Relaxed surfaces of Sr2Ca2NiMnNb2O12 (Cc)

Miller indices refer to the conventional cell with roughly a = 11.0 Å, b = 11.0 Å, c = 7.8 Å, beta = 90.2°. A slab's termination, or an adsorbate's site, needn't be the most stable one. Unless it was free, the lattice is the bulk crystal's, which may come from another functional.

A (110) slab (16 Ca, 8 Mn, 16 Nb, 8 Ni, 96 O and 16 Sr atoms), relaxed in r2SCAN with the first 62 atoms held:
160
Lattice="11.0345 0 0 -0.0369 11.0308 0 0 0 29.5347" pbc="T T F"
O 6.95 1.224 11.802
O 1.363 1.39 11.837
O 1.415 6.739 11.802
O 6.862 6.906 11.837
Ni 2.935 0.005 11.966
Mn 0.115 2.782 11.97
Nb 5.67 2.812 12.025
Mn 2.904 5.513 12.021
Ni 8.434 5.52 11.966
Nb 0.135 8.327 12.025
Mn 5.614 8.297 11.97
Mn 8.403 11.028 12.021
O 1.746 4.035 12.21
O 10.087 4.285 12.187
O 4.457 4.353 12.194
O 7.245 9.55 12.21
O 4.551 9.8 12.187
O 9.956 9.869 12.194
O 4.219 1.572 12.303
O 9.718 7.087 12.303
O 8.495 0.338 13.847
Ca 2.623 2.525 13.766
Sr 8.58 2.874 13.771
O 2.96 5.853 13.847
Ca 8.121 8.04 13.766
Sr 3.044 8.39 13.771
Sr 5.929 0.025 13.902
Ca 11.005 0.142 13.888
O 0.142 2.505 13.906
Sr 0.393 5.54 13.902
Ca 5.469 5.658 13.888
O 5.641 8.021 13.906
O 6.084 2.828 13.964
O 7.962 5.489 14.017
O 0.548 8.343 13.964
O 2.426 11.004 14.017
O 4.023 1.692 15.518
O 9.522 7.208 15.518
O 10.006 4.414 15.631
O 4.47 9.929 15.631
O 1.724 3.894 15.67
O 4.643 4.433 15.742
O 7.223 9.41 15.67
O 10.142 9.948 15.742
Ni 8.44 0.024 15.888
Nb 0.131 2.832 15.924
Nb 5.575 2.762 15.89
Ni 2.904 5.54 15.888
Nb 8.357 5.489 15.933
Nb 0.039 8.278 15.89
Nb 5.63 8.347 15.924
Nb 2.821 11.004 15.933
O 1.314 1.226 16.142
O 9.62 1.684 16.078
O 6.812 6.741 16.142
O 4.084 7.2 16.078
O 6.736 1.214 16.179
O 1.2 6.73 16.179
O 7.309 3.916 16.279
O 1.773 9.432 16.279
O 3.327 0.248 17.775
O 8.825 5.763 17.775
O 4.24 1.425 7.559
O 9.836 4.175 7.624
O 9.739 6.94 7.559
O 4.3 9.691 7.624
O 1.559 4.055 7.983
O 4.436 4.172 7.984
O 7.058 9.57 7.983
O 9.935 9.687 7.984
Nb 5.57 2.695 8.146
Nb 0.034 8.21 8.146
O 1.526 1.318 8.207
Nb 0.138 2.849 8.158
Ni 2.92 5.494 8.182
Nb 8.499 5.495 8.165
O 7.024 6.834 8.207
Nb 5.637 8.365 8.158
Nb 2.963 11.011 8.165
Ni 8.419 11.01 8.182
O 9.802 1.491 8.284
O 7.16 4.063 8.281
O 4.266 7.007 8.284
O 1.624 9.578 8.281
O 6.947 1.345 8.379
O 1.411 6.861 8.379
O 3.431 0.114 9.916
O 8.93 5.63 9.916
Sr 0.019 0.037 10.034
Ca 8.367 2.448 9.979
O 5.262 2.615 10.012
O 0.123 3.109 10.026
Sr 5.518 5.553 10.034
Ca 2.831 7.963 9.979
O 10.761 8.13 10.012
O 5.622 8.624 10.026
Sr 2.764 2.802 10.147
Sr 8.263 8.317 10.147
O 2.893 5.295 10.158
Ca 0.386 5.466 10.179
O 8.392 10.81 10.158
Ca 5.885 10.981 10.179
O 7.166 3.948 11.532
O 1.63 9.464 11.532
O 9.692 1.585 11.72
O 4.156 7.1 11.72
O 5.319 2.783 17.834
O 0.167 3.145 17.846
O 10.818 8.299 17.834
O 5.665 8.66 17.846
Sr 11.002 0.023 17.923
Ca 8.216 2.381 17.882
Sr 5.466 5.539 17.923
Ca 2.68 7.896 17.882
Ca 5.672 0.005 18.04
Sr 2.777 2.826 17.961
O 2.91 5.382 17.972
Ca 0.136 5.52 18.04
Sr 8.275 8.341 17.961
O 8.409 10.897 17.972
O 7.163 3.975 19.504
O 1.628 9.49 19.504
O 6.896 1.228 19.628
O 1.304 1.414 19.641
O 9.664 1.659 19.613
O 1.36 6.743 19.628
O 6.803 6.929 19.641
O 4.128 7.175 19.613
Ni 2.902 0.043 19.773
Mn 0.075 2.86 19.817
Ni 8.401 5.558 19.773
Mn 5.574 8.376 19.817
Mn 8.416 0.053 19.88
Mn 2.88 5.568 19.88
O 4.157 1.611 20.037
Nb 5.638 2.851 19.984
O 1.737 4.06 20.032
O 4.439 4.416 20.028
O 10.067 4.378 19.962
O 9.656 7.127 20.037
Nb 0.103 8.367 19.984
O 7.236 9.576 20.032
O 4.531 9.893 19.962
O 9.938 9.932 20.028
Ca 0.159 0.31 21.424
Ca 2.542 2.374 21.441
Ca 5.658 5.826 21.424
Ca 8.04 7.889 21.441
Sr 8.527 3.03 21.539
Sr 2.991 8.545 21.539
Sr 5.885 0.025 21.622
Sr 0.349 5.54 21.622
O 8.43 0.375 21.683
O 0.139 2.656 21.689
O 2.894 5.89 21.683
O 5.637 8.171 21.689
O 2.48 0.09 21.777
O 6.004 2.735 21.807
O 7.979 5.606 21.777
O 0.468 8.25 21.807

A (010) slab (16 Ca, 8 Mn, 16 Nb, 8 Ni, 96 O and 16 Sr atoms), relaxed in r2SCAN with the first 56 atoms held:
160
Lattice="13.5554 0 0 -4.6034 12.7471 0 0 0 26.6033" pbc="T T F"
O 0.53 2.559 11.724
O 4.813 4.238 11.733
O 9.158 5.464 11.731
O 5.006 8.932 11.724
O 9.289 10.611 11.733
O 0.078 11.838 11.731
O 8.941 0.674 11.769
O -0.138 7.047 11.769
O 2.488 0.543 12.035
O 11.881 4.257 11.985
O 6.964 6.917 12.035
O 2.802 10.63 11.985
O 6.994 2.7 12.054
O 2.029 5.434 12.073
O -2.085 9.074 12.054
O 6.505 11.808 12.073
Ca 6.841 4.81 13.111
Ca -2.239 11.184 13.111
O -0.034 0.26 13.207
Ca 4.594 1.221 13.164
O 9.545 2.916 13.228
O 4.441 6.634 13.207
Ca 9.07 7.594 13.164
O 0.466 9.29 13.228
Nb 1.314 1.641 13.298
Nb 8.088 1.645 13.306
Ni 3.592 4.776 13.309
Ni 10.371 4.769 13.296
Nb -0.992 8.018 13.306
Nb 5.79 8.014 13.298
Ni 1.292 11.143 13.296
Ni 8.068 11.15 13.309
O 6.745 0.262 13.396
Ca 11.371 1.22 13.437
O 2.759 2.92 13.384
O -2.334 6.636 13.396
Ca 2.292 7.593 13.437
O 7.235 9.293 13.384
Ca 0.064 4.814 13.499
Ca 4.54 11.187 13.499
O 8.803 5.436 14.531
O -0.277 11.81 14.531
O 9.267 0.547 14.577
O 0.202 2.698 14.55
O 5.1 4.26 14.624
O 0.187 6.92 14.577
O 4.678 9.071 14.55
O 9.576 10.633 14.624
O 2.159 0.677 14.842
O 6.635 7.051 14.842
O 7.307 2.564 14.88
O 11.598 4.265 14.892
O 2.381 5.465 14.871
O -1.772 8.937 14.88
O 2.518 10.639 14.892
O 6.857 11.838 14.871
O 8.952 4.153 6.893
O -0.129 10.527 6.893
O 6.61 0.178 7.24
O 11.086 6.552 7.24
Nb 10.29 4.933 7.829
Nb 1.211 11.306 7.829
Ni 8.008 1.121 8.111
Ni -1.072 7.494 8.111
Ca 7.016 4.528 8.193
Ca -2.063 10.904 8.193
Ca 4.786 1.66 8.425
Ca 9.263 8.034 8.425
O 9.485 1.07 9.075
O -0.024 2.194 9.146
O 6.979 2.354 9.136
O 4.923 3.82 9.075
O 11.191 3.902 9.08
O 9.19 5.749 9.077
O 0.405 7.444 9.075
O 4.452 8.567 9.146
O -2.101 8.728 9.136
O 9.399 10.194 9.075
O 2.111 10.275 9.078
O 0.112 12.123 9.078
O 2.675 0.891 9.259
O 7.15 7.267 9.26
O 2.732 5.598 9.426
O 7.208 11.972 9.426
O 0.114 4.85 10.054
O 4.59 11.223 10.055
Sr 0.368 0.048 10.32
Sr 4.845 6.422 10.32
Nb -0.83 3.174 10.415
O 7.029 4.795 10.364
Nb 1.399 6.321 10.411
Nb 3.646 9.548 10.415
O -2.05 11.168 10.364
Nb 5.875 12.694 10.411
Sr 2.656 3.323 10.523
Sr 7.132 9.697 10.523
Mn 3.556 0.007 10.599
Mn 5.836 3.287 10.594
Mn 8.032 6.381 10.599
Mn -3.243 9.661 10.593
Sr 9.259 3.106 10.707
Sr 0.18 9.479 10.707
O 4.79 1.617 10.754
Sr -2.185 6.299 10.797
O 9.266 7.99 10.755
Sr 2.292 12.672 10.797
O 11.456 1.657 10.97
O 2.377 8.03 10.97
O 4.679 1.658 15.638
O 9.155 8.032 15.638
O 11.555 1.635 15.846
Sr 4.59 6.304 15.811
O 2.476 8.008 15.846
Sr -4.489 12.677 15.81
Sr 2.474 3.107 15.903
Sr 6.951 9.48 15.903
Mn 10.332 0.001 16.006
Mn -0.953 3.271 16.004
Mn 1.253 6.375 16.006
Mn 3.523 9.645 16.004
Sr 9.43 3.325 16.082
Sr 0.35 9.699 16.082
Nb 5.946 3.177 16.193
O 0.278 4.78 16.249
Nb 8.177 6.322 16.193
Nb -3.134 9.551 16.193
O 4.755 11.153 16.249
Nb -0.902 12.696 16.194
Sr 7.149 0.05 16.293
Sr -1.931 6.423 16.292
O 6.888 4.855 16.551
O -2.19 11.227 16.551
O 9.507 5.6 17.181
O 0.428 11.974 17.181
O 9.45 0.872 17.354
O 0.37 7.248 17.353
O 2.705 1.074 17.532
O 6.763 2.202 17.459
O 0.19 2.339 17.455
O 11.699 3.814 17.532
O 4.415 3.896 17.533
O 2.434 5.761 17.518
O 7.181 7.449 17.532
O -2.317 8.574 17.459
O 4.666 8.712 17.455
O 2.62 10.189 17.532
O 8.891 10.27 17.534
O 6.911 12.135 17.517
Ca 11.555 1.659 18.184
Ca 2.477 8.033 18.183
Ca 0.228 4.522 18.411
Ca 4.705 10.898 18.411
Ni 1.228 1.118 18.494
Ni 5.704 7.492 18.494
Nb 3.515 4.937 18.776
Nb 7.991 11.31 18.776
O 13.39 0.181 19.373
O 4.312 6.554 19.373
O 2.167 4.162 19.704
O 6.642 10.536 19.704

A (100) slab (16 Ca, 8 Mn, 16 Nb, 8 Ni, 96 O and 16 Sr atoms), relaxed in r2SCAN with the first 64 atoms held:
160
Lattice="13.4875 0 0 4.4966 12.7197 0 0 0 26.6865" pbc="T T F"
O 2.138 1.614 11.466
O 9.01 1.703 11.476
O 11.13 7.974 11.466
O 4.515 8.063 11.476
Sr 6.645 0.307 11.724
Sr 4.246 3.375 11.728
Sr 15.637 6.667 11.724
Sr 13.238 9.735 11.728
Nb 3.286 0.126 11.929
Nb 10.024 0.12 11.923
Ni 7.796 3.291 11.861
Ni 14.532 3.28 11.855
Nb 5.528 6.48 11.923
Nb 12.278 6.486 11.929
Ni 10.036 9.64 11.855
Ni 16.788 9.651 11.861
Sr 13.458 0.013 12.032
Sr 11.237 3.212 12.036
Sr 8.962 6.373 12.032
Sr 6.742 9.572 12.036
O 6.553 4.873 12.233
O 13.45 4.984 12.233
O 15.545 11.232 12.233
O 8.954 11.344 12.233
O 4.397 1.283 13.095
O 4.07 5.818 13.093
O 13.389 7.642 13.095
O 13.062 12.178 13.093
O 13.328 2.272 13.249
O 9.148 4.085 13.247
O 8.833 8.632 13.249
O 4.652 10.445 13.247
O 10.916 1.028 13.44
O 11.12 5.955 13.431
O 6.421 7.388 13.44
O 6.625 12.315 13.431
O 6.995 2.284 13.519
O 2.259 3.703 13.522
O 15.987 8.644 13.519
O 11.251 10.063 13.522
Ca 13.522 4.481 14.544
Ca 7.002 4.638 14.544
Ca 9.026 10.841 14.544
Ca 15.994 10.998 14.544
O 11.389 3.526 14.645
O 6.894 9.886 14.645
Nb 5.566 1.613 14.675
Mn 12.271 1.652 14.667
O 4.851 3.607 14.655
Nb 3.369 4.83 14.673
Mn 10.075 4.88 14.67
O 15.215 6.167 14.656
O 8.626 6.334 14.655
Mn 7.776 8.012 14.667
Nb 14.558 7.973 14.675
O 13.843 9.967 14.655
Mn 5.58 11.24 14.67
Nb 12.361 11.189 14.673
O 10.719 12.527 14.656
O 17.618 12.694 14.655
Ca 2.046 1.544 14.768
Ca 9.104 1.771 14.77
Ca 11.038 7.904 14.768
Ca 4.609 8.131 14.77
O 11.481 0.566 7.756
O 11.357 5.248 7.757
O 6.986 6.926 7.756
O 6.862 11.608 7.757
O 4.305 0.989 7.971
O 4.356 5.786 7.965
O 13.297 7.349 7.971
O 13.348 12.145 7.964
O 13.57 2.843 8.516
O 8.515 4.04 8.541
O 9.074 9.202 8.515
O 4.02 10.4 8.541
Ca 9.081 11.54 8.75
Ca 6.322 4.827 8.755
Ca 13.577 5.18 8.75
Ca 15.313 11.186 8.755
O 6.673 0.322 9.025
Nb 12.269 1.559 8.986
O 4.21 3.34 9.046
Nb 10.168 4.841 8.995
O 15.665 6.682 9.025
Nb 7.773 7.919 8.986
O 13.202 9.7 9.046
Nb 5.672 11.201 8.995
Ca 8.661 1.739 9.067
Ca 2.203 1.934 9.058
Ca 4.166 8.099 9.067
Ca 11.195 8.294 9.058
Mn 5.353 1.657 9.162
Mn 3.391 5.024 9.166
Mn 14.345 8.017 9.162
Mn 12.383 11.384 9.166
O 0.342 0.292 9.377
O 10.843 2.945 9.379
O 9.334 6.652 9.377
O 6.347 9.305 9.379
O 1.977 4.231 10.25
O 10.969 10.591 10.25
O 6.577 2.689 10.288
O 15.569 9.049 10.287
O 4.48 0.773 10.458
O 4.507 5.574 10.458
O 13.472 7.133 10.458
O 13.499 11.933 10.458
O 11.519 0.775 10.689
O 11.152 5.291 10.692
O 7.024 7.134 10.689
O 6.657 11.651 10.692
O 13.601 2.392 15.784
O 8.955 3.88 15.786
O 9.105 8.752 15.784
O 4.46 10.24 15.786
O 4.143 1.262 15.907
O 4.178 6.061 15.9
O 13.135 7.622 15.907
O 13.17 12.421 15.9
O 11.214 1.284 16.119
O 6.734 2.186 16.077
O 2.447 3.921 16.08
O 10.834 5.749 16.11
O 6.719 7.644 16.119
O 15.726 8.546 16.077
O 11.439 10.28 16.08
O 6.338 12.108 16.11
Ni 3.266 0.1 17.125
Ni 10.08 0.139 17.097
O 6.573 4.841 17.112
O 13.493 4.969 17.135
Ni 5.584 6.499 17.097
Ni 12.258 6.46 17.125
O 15.565 11.201 17.112
O 8.997 11.329 17.135
Sr 13.322 0.204 17.389
Sr 11.123 3.426 17.388
Sr 8.826 6.564 17.389
Sr 6.628 9.786 17.388
Sr 6.724 0.119 17.62
O 2.148 1.626 17.641
O 8.995 1.705 17.631
Sr 4.407 3.253 17.614
Sr 15.716 6.478 17.62
O 11.141 7.986 17.641
O 4.499 8.065 17.631
Sr 13.399 9.613 17.614
Nb 7.812 3.271 17.68
Nb 14.556 3.275 17.682
Nb 10.061 9.635 17.682
Nb 16.804 9.631 17.68
O 13.129 2.509 18.548
O 9.008 4.366 18.546
O 8.633 8.869 18.548
O 4.512 10.726 18.546
O 6.49 2.46 18.705
O 2.282 4.244 18.706
O 15.482 8.819 18.705
O 11.274 10.604 18.706

A (111) slab (8 Ca, 4 Mn, 8 Nb, 4 Ni, 48 O and 8 Sr atoms), relaxed in r2SCAN with the first 32 atoms held:
80
Lattice="7.8178 0 0 -0.0565 11.0307 0 0 0 26.8517" pbc="T T F"
O 7.64 2.819 11.68
Sr 7.735 0.02 11.892
Ca 3.619 10.944 11.859
Nb 1.797 2.75 12.041
Nb 5.663 2.819 11.965
Mn 1.714 8.295 12.003
Nb 5.668 8.265 12.039
O 3.649 8.582 12.039
Ca 0.013 5.62 12.055
O 7.627 7.978 12.072
Sr 3.659 5.548 12.3
O 3.734 2.746 12.464
O 5.938 4.373 13.122
O 1.568 9.69 13.246
O 5.872 9.877 13.217
O 1.56 4.342 13.315
O 1.414 1.616 13.562
O 1.953 7.049 13.639
O 5.412 7.207 13.635
O 6.049 1.673 13.705
O 3.792 0.091 14.351
Ca 3.497 8.57 14.519
Ca 7.627 3.193 14.655
Sr 7.704 8.317 14.665
Ni 1.738 0.051 14.814
Nb 5.706 0.102 14.756
Mn 1.765 5.574 14.802
Ni 5.632 5.567 14.821
O 7.716 5.753 14.82
O 3.593 5.243 14.867
Sr 3.529 2.706 14.96
O 7.49 10.869 15.235
O 5.775 4.196 7.966
O 1.751 9.85 8.054
O 2.068 1.788 8.283
O 5.983 7.348 8.252
Ca 3.728 3.303 8.837
Sr 7.747 2.842 9.026
O 3.67 5.713 8.971
Ca 7.666 8.964 8.999
Mn 1.978 0.223 9.076
Nb 5.756 5.716 9.055
Sr 3.591 8.422 9.23
O 7.583 0.307 9.255
O 3.718 10.913 9.441
Ni 5.688 0.092 9.547
O 7.651 5.414 9.626
Ni 1.808 5.596 9.556
O 2.082 3.944 10.515
O 5.276 3.858 10.482
O 5.824 9.423 10.465
O 1.507 9.388 10.612
O 1.949 1.212 10.938
O 5.473 6.674 10.947
O 1.949 6.763 11.026
O 5.542 1.095 11.156
O 1.527 3.923 15.931
O 5.338 9.203 15.88
O 1.96 9.501 15.963
O 5.82 4.148 16.237
O 1.933 6.727 16.439
O 5.411 1.067 16.54
O 1.95 1.243 16.784
Ca 3.604 5.416 17.33
O 7.606 8.151 17.308
O 3.671 3.097 17.447
Sr 7.672 5.53 17.378
Mn 1.748 3.018 17.461
Nb 1.779 8.534 17.477
Ca 7.804 0.226 17.565
O 7.628 2.644 17.635
Nb 5.653 2.655 17.576
Nb 5.632 8.452 17.598
O 5.501 6.579 17.887
O 3.621 8.442 17.99
Sr 3.711 0.162 18.402
O 1.729 4.422 18.507
O 1.45 9.933 18.645
O 5.878 9.919 18.654
O 5.351 2.006 19.208

A (001) slab (16 Ca, 8 Mn, 16 Nb, 8 Ni, 96 O and 16 Sr atoms), relaxed in r2SCAN with the first 66 atoms held:
160
Lattice="7.8178 0 0 0.1121 15.6282 0 0 0 29.5607" pbc="T T F"
O 5.523 1.49 11.816
Ca 0.124 3.729 11.814
O 5.579 9.304 11.816
Ca 0.18 11.543 11.814
Sr 7.872 7.791 11.87
Sr 7.928 15.605 11.87
Ca 3.665 7.715 12.152
Ca 3.721 15.529 12.152
O 7.658 5.581 13.268
O 7.714 13.395 13.268
O 2.056 3.684 13.425
O 5.501 3.807 13.391
O 2.112 11.498 13.425
O 5.557 11.621 13.391
O 7.739 2.047 13.467
O 7.795 9.861 13.467
Mn 1.826 1.871 13.74
Nb 5.78 1.867 13.693
Ni 1.85 5.728 13.717
Mn 1.882 9.685 13.74
Nb 5.836 9.681 13.693
Ni 1.906 13.542 13.717
O 1.68 0.006 13.845
Nb 5.817 5.732 13.793
O 1.736 7.82 13.845
Nb 5.873 13.546 13.793
O 3.761 1.643 13.916
O 3.817 9.457 13.916
O 6.04 7.708 13.996
O 6.096 15.522 13.996
O 3.903 6.026 14.072
O 3.959 13.84 14.072
Sr 3.641 3.744 15.488
Sr 3.697 11.558 15.488
O 1.624 2.058 15.601
O 5.936 2.151 15.597
O 6.16 5.362 15.647
O 1.68 9.872 15.601
O 5.992 9.965 15.597
O 6.216 13.176 15.647
Ca 3.731 0.097 15.712
O 1.525 5.503 15.708
Ca 3.787 7.912 15.712
O 1.581 13.317 15.708
Sr 7.79 -0.001 15.764
Sr 7.846 7.813 15.764
Ca 7.738 3.615 16.047
Ca 7.794 11.429 16.047
O 5.639 7.619 17.163
O 5.695 15.433 17.163
O 3.704 2.013 17.345
O 3.846 5.478 17.283
O 3.761 9.827 17.345
O 3.902 13.292 17.283
O 2.092 7.72 17.35
O 2.148 15.534 17.35
Mn 1.876 1.825 17.625
Ni 5.744 1.817 17.606
Nb 1.909 5.774 17.586
Mn 1.932 9.639 17.625
Ni 5.8 9.631 17.606
Nb 1.965 13.588 17.586
O 7.827 1.685 17.738
Nb 5.774 5.779 17.689
O 7.883 9.499 17.738
Nb 5.83 13.593 17.689
Sr 3.838 3.751 7.845
Sr 3.894 11.565 7.845
O 1.776 1.983 7.919
O 5.813 2.012 7.884
O 6.034 5.357 7.924
O 1.598 5.453 7.879
O 1.832 9.797 7.919
O 5.869 9.826 7.884
O 6.09 13.171 7.924
O 1.654 13.267 7.878
Sr 7.662 0.089 8.072
Sr 7.718 7.903 8.072
Ca 3.865 0.464 8.219
Ca 3.921 8.278 8.219
Ca 7.658 3.597 8.307
Ca 7.714 11.411 8.307
O 3.833 5.444 9.539
O 5.626 7.675 9.503
O 3.889 13.258 9.539
O 5.682 15.489 9.503
O 2.13 7.748 9.559
O 2.186 15.562 9.559
O 3.745 2.134 9.675
Nb 1.897 5.805 9.735
O 3.801 9.948 9.675
Nb 1.953 13.62 9.735
Mn 1.848 1.886 9.823
Nb 5.792 5.746 9.793
Mn 1.904 9.7 9.823
Nb 5.848 13.56 9.793
O 7.795 1.671 9.931
Ni 5.75 1.843 9.876
O 7.851 9.485 9.931
Ni 5.806 9.657 9.876
O 1.61 3.763 10.02
O 7.759 6.063 10.015
O 1.666 11.578 10.02
O 7.815 13.877 10.015
O 6.1 3.842 10.211
O 6.156 11.656 10.211
Sr 3.742 3.726 11.648
Sr 3.798 11.54 11.648
O 2.027 1.619 11.741
O 2.153 5.922 11.679
O 2.083 9.433 11.741
O 2.209 13.736 11.679
O 5.413 6.072 11.768
O 5.469 13.886 11.768
O 1.657 3.779 17.835
O 1.713 11.593 17.835
O 7.73 6 17.903
O 7.786 13.814 17.903
O 6.001 3.882 18.048
O 6.057 11.697 18.048
O 2.046 1.655 19.442
O 2.102 9.47 19.442
O 2.177 5.932 19.5
O 2.233 13.746 19.5
O 5.555 1.444 19.645
Sr 3.677 3.639 19.564
O 5.436 6.208 19.599
O 5.611 9.259 19.645
Sr 3.733 11.453 19.564
O 5.492 14.022 19.599
Sr 0.129 7.798 19.723
Sr 0.185 15.612 19.723
Ca 0.086 3.697 19.773
Ca 0.142 11.511 19.773
Ca 3.579 7.756 20.027
Ca 3.635 15.57 20.027
O 7.662 5.681 21.23
O 7.718 13.495 21.23
O 1.853 3.711 21.277
O 5.728 3.794 21.3
O 1.909 11.525 21.277
O 5.784 11.608 21.3
Nb 5.712 1.783 21.433
O 7.677 1.909 21.42
Nb 5.725 5.794 21.439
Nb 5.768 9.597 21.433
O 7.733 9.723 21.42
Nb 5.781 13.608 21.439
Ni 1.87 5.722 21.454
O 1.851 7.811 21.541
Ni 1.926 13.536 21.454
O 1.907 15.625 21.541
Mn 1.829 1.862 21.574
Mn 1.885 9.676 21.574
O 3.801 1.818 21.679
O 3.869 5.782 21.721
O 3.857 9.632 21.679
O 3.925 13.596 21.721
O 5.879 7.691 21.947
O 5.935 15.505 21.947

A (11-1) slab (8 Ca, 4 Mn, 8 Nb, 4 Ni, 48 O and 8 Sr atoms, net moment 2 μB), relaxed in r2SCAN with the first 32 atoms held:
80
Lattice="7.8178 0 0 0.0556 11.0344 0 0 0 26.4622" pbc="T T F"
O 7.739 5.307 11.341
Nb 5.78 5.339 11.628
Sr 3.641 7.935 11.575
O 3.846 10.43 11.622
Nb 1.909 10.854 11.628
O 7.696 0.18 11.698
Sr 7.816 2.712 11.671
Mn 1.826 5.375 11.658
Nb 5.774 10.93 11.697
Ca 3.609 2.858 11.924
O 3.761 5.338 11.944
Ca 7.738 8.239 12.062
O 5.348 1.449 12.765
O 1.624 6.82 12.844
O 5.936 6.884 12.777
O 2.132 1.269 12.87
O 1.68 4.127 13.049
O 5.984 4.155 13.235
O 1.671 9.575 13.215
O 6.049 9.767 13.247
O 3.704 8.02 14.112
O 7.602 2.134 14.221
Ca 3.731 5.51 14.307
Ni 1.794 2.555 14.435
Sr 7.79 5.477 14.413
Mn 1.876 8.084 14.443
Ni 5.744 8.065 14.435
Sr 3.77 10.586 14.425
Nb 5.761 2.612 14.486
O 3.847 3.017 14.477
Ca 0.124 10.831 14.498
O 7.827 8.065 14.622
O 1.723 4.083 7.829
O 5.852 9.777 7.871
O 3.806 2.338 8.533
O 7.635 7.645 8.559
Mn 1.84 2.606 8.833
Ca 3.946 11.003 8.808
Nb 5.822 8.252 8.927
O 3.796 8.369 8.889
O 7.691 2.436 9.018
Sr 3.7 4.909 8.959
Ca 0.24 5.227 9.042
Sr 7.759 10.959 8.966
Ni 5.702 2.448 9.101
Ni 1.809 7.992 9.102
O 5.631 0.729 9.941
O 2.007 0.865 9.941
O 5.536 6.397 9.879
O 2.045 6.376 10.029
O 1.458 9.312 10.434
O 5.501 3.715 10.517
O 2.023 3.797 10.499
O 6.14 9.146 10.534
O 5.584 0.827 15.304
O 5.611 6.308 15.394
O 1.898 0.89 15.539
O 1.994 6.454 15.493
O 2.098 9.184 15.803
O 6.181 3.547 16.016
O 5.573 9.308 16.413
O 7.724 10.914 16.848
O 3.73 5.008 16.891
Nb 5.69 0.11 17.042
O 7.739 5.633 17.02
Mn 1.723 0.207 17.233
Sr 7.818 8.347 17.186
O 3.741 0.152 17.27
Nb 5.66 5.596 17.258
Nb 1.901 5.619 17.377
Ca 3.628 8.609 17.501
Ca 7.501 3.001 18.119
O 5.464 7.157 18.13
O 1.548 1.511 18.214
Sr 3.801 2.784 18.202
O 1.792 9.874 18.207
O 5.917 1.329 18.407
O 1.693 4.102 18.416
O 2.079 7.099 18.359
O 5.738 4.279 18.599
